Relaxed surfaces of Mg4P6N12Te (I-43m)

Miller indices refer to the conventional cell with roughly a = 8.4 Å. A slab's termination, or an adsorbate's site, needn't be the most stable one. Unless it was free, the lattice is the bulk crystal's, which may come from another functional.

A (111) slab (20 Mg, 60 N, 30 P and 5 Te atoms), relaxed in r2SCAN with the first 44 atoms held:
115
Lattice="11.8952 0 0 5.9476 10.3015 0 0 0 26.1566" pbc="T T F"
N 10.227 2.956 10.86
N 13.563 2.956 10.86
N 7.673 7.379 10.86
N 16.117 7.379 10.86
N 9.341 10.268 10.86
N 14.449 10.268 10.86
N 5.948 0.485 11.156
N 3.394 4.908 11.156
N 8.501 4.908 11.156
N 4.279 2.471 11.546
N 7.616 2.471 11.546
N 5.948 5.36 11.546
P 4.461 0.858 11.712
P 7.434 0.858 11.712
P 2.974 3.434 11.712
P 8.921 3.434 11.712
P 4.461 6.009 11.712
P 7.434 6.009 11.712
Mg 11.895 2.574 12.016
Mg 8.177 9.014 12.016
Mg 15.613 9.014 12.016
Te 0 0 12.926
Mg 11.895 6.868 13.229
N 4.222 0.511 13.288
N 7.673 0.511 13.288
N 2.554 3.401 13.288
N 9.341 3.401 13.288
N 4.279 6.39 13.288
N 7.616 6.39 13.288
N 11.895 3.919 13.584
N 9.341 8.342 13.584
N 14.449 8.342 13.584
N 10.227 5.905 13.974
N 13.563 5.905 13.974
N 11.895 8.794 13.974
P 10.408 4.292 14.14
P 13.382 4.292 14.14
P 8.921 6.868 14.14
P 14.869 6.868 14.14
P 10.408 9.443 14.14
P 13.382 9.443 14.14
Mg 3.718 2.147 14.444
Mg 8.177 2.147 14.444
Mg 5.948 6.008 14.444
Te 5.948 3.434 6.037
Mg 3.982 2.299 7.545
Mg 7.913 2.299 7.545
Mg 5.948 5.704 7.545
N 4.276 0.516 8.405
N 7.619 0.516 8.405
N 2.585 3.445 8.405
N 9.31 3.445 8.405
N 4.256 6.34 8.405
N 7.639 6.34 8.405
Mg 0 0 8.649
N 11.895 2.9 8.842
N 8.459 8.851 8.842
N 15.331 8.851 8.842
N 1.688 0.975 9.033
N 10.207 0.975 9.033
N 5.948 8.352 9.033
P 3.024 0.014 9.239
P 8.871 0.014 9.239
P 1.524 2.612 9.239
P 10.371 2.612 9.239
Mg 9.204 5.314 9.156
Mg 14.586 5.314 9.156
P 4.448 7.676 9.239
P 7.447 7.676 9.239
Mg 11.895 9.975 9.156
Te 11.895 6.868 10.204
Mg 5.948 3.434 10.975
Te 5.948 3.434 15.478
Mg 0 0 15.595
N 10.181 3.96 15.731
N 13.609 3.96 15.731
N 8.52 6.837 15.731
N 15.27 6.837 15.731
N 10.234 9.806 15.731
N 13.556 9.806 15.731
N 2.552 1.473 15.979
N 9.343 1.473 15.979
N 5.948 7.355 15.979
N 11.895 1.912 16.31
N 7.603 9.346 16.31
N 16.187 9.346 16.31
P 10.434 2.557 16.531
P 13.356 2.557 16.531
P 7.431 7.758 16.531
P 16.359 7.758 16.531
P 8.892 10.288 16.531
P 14.898 10.288 16.531
Mg 9.865 5.696 16.84
Mg 13.925 5.696 16.84
Mg 11.895 9.212 16.84
N 3.335 0.005 18.111
N 8.56 0.005 18.111
N 1.672 2.886 18.111
N 10.223 2.886 18.111
N 4.285 7.41 18.111
N 7.611 7.41 18.111
Mg 5.948 3.434 18.171
Te 11.895 6.868 18.213
N 5.948 0.496 18.402
N 3.403 4.903 18.402
N 8.492 4.903 18.402
P 4.423 0.857 18.811
P 7.473 0.857 18.811
P 2.953 3.402 18.811
P 8.942 3.402 18.811
P 4.478 6.043 18.811
P 7.417 6.043 18.811
N 4.297 2.481 18.91
N 7.598 2.481 18.91
N 5.948 5.34 18.91

A (110) slab (16 Mg, 48 N, 24 P and 4 Te atoms), relaxed in r2SCAN:
92
Lattice="7.2843 0 0 -2.4281 13.7354 0 0 0 26.2152" pbc="T T F"
Te -1.928 12.407 6.849
Mg 3.275 10.812 7.048
N 1.458 11.712 7.099
N 5.281 10.244 7.229
Mg 0.551 13.42 7.325
P 3.592 2.655 8.476
P -1.361 9.646 8.623
P 1.242 11.206 8.58
N 3.491 1.003 8.777
N 5.309 2.886 8.819
N 5.796 8.02 8.771
N 0.239 9.929 8.842
N 0.442 3.977 8.855
P 6.192 4.166 9.025
N 2.71 10.605 8.986
Mg 6.458 1.21 9.38
N 5.47 5.482 9.483
Mg 1.341 8.526 9.709
N 0.664 12.335 9.662
N 2.896 3.462 9.799
N 5.202 10.367 9.925
P 6.025 7.008 9.963
P 3.662 0.054 10.106
P 1.325 3.467 10.136
P 3.637 10.332 10.258
N 5.249 0.069 10.519
N 0.712 1.974 10.511
N 0.321 6.928 10.47
N 3.064 8.849 10.683
Mg 3.955 4.844 10.868
Mg -0.837 11.635 10.892
N 2.823 0.509 11.437
N 1.018 4.421 11.435
N 2.718 6.373 11.405
N 5.177 7.226 11.354
N -2.053 13.256 11.378
N 3.4 11.333 11.525
P 1.245 0.882 11.615
P 1.137 6.04 11.606
P 3.64 7.687 11.624
P 3.642 12.932 11.643
Mg 3.948 0.969 13.108
N 1.084 1.541 13.108
Mg 0.32 3.455 13.108
Te 4.882 3.55 13.108
N 0.565 6.409 13.108
Mg -1.073 7.68 13.108
N 3.618 8.326 13.108
Te 0.009 10.215 13.108
Mg 2.739 10.222 13.108
N 3.117 13.41 13.108
P 1.245 0.882 14.6
P 1.137 6.04 14.609
P 3.64 7.687 14.592
P 3.642 12.932 14.572
N 3.4 11.333 14.691
N 2.823 0.509 14.778
N 1.018 4.421 14.78
N 2.718 6.373 14.81
N -2.053 13.256 14.837
N 5.177 7.226 14.861
Mg 3.955 4.844 15.348
Mg -0.837 11.635 15.323
N 3.064 8.849 15.532
N 5.249 0.069 15.696
N 0.712 1.974 15.704
N 0.321 6.928 15.745
P 3.637 10.332 15.957
P 3.662 0.054 16.109
P 1.325 3.467 16.08
P 6.025 7.008 16.252
N 5.202 10.367 16.29
N 2.896 3.462 16.416
Mg 1.341 8.526 16.506
N 0.664 12.335 16.553
N 5.47 5.482 16.733
Mg 6.458 1.21 16.835
P 6.192 4.166 17.19
N 2.71 10.605 17.23
N 3.491 1.003 17.438
N 5.309 2.886 17.396
N 0.442 3.977 17.36
N 5.796 8.02 17.444
N 0.239 9.929 17.374
P -1.361 9.646 17.592
P 1.242 11.206 17.636
P 3.592 2.655 17.739
Mg 0.551 13.42 18.89
N 5.281 10.244 18.986
N 1.458 11.712 19.117
Mg 3.275 10.812 19.167
Te -1.928 12.407 19.366
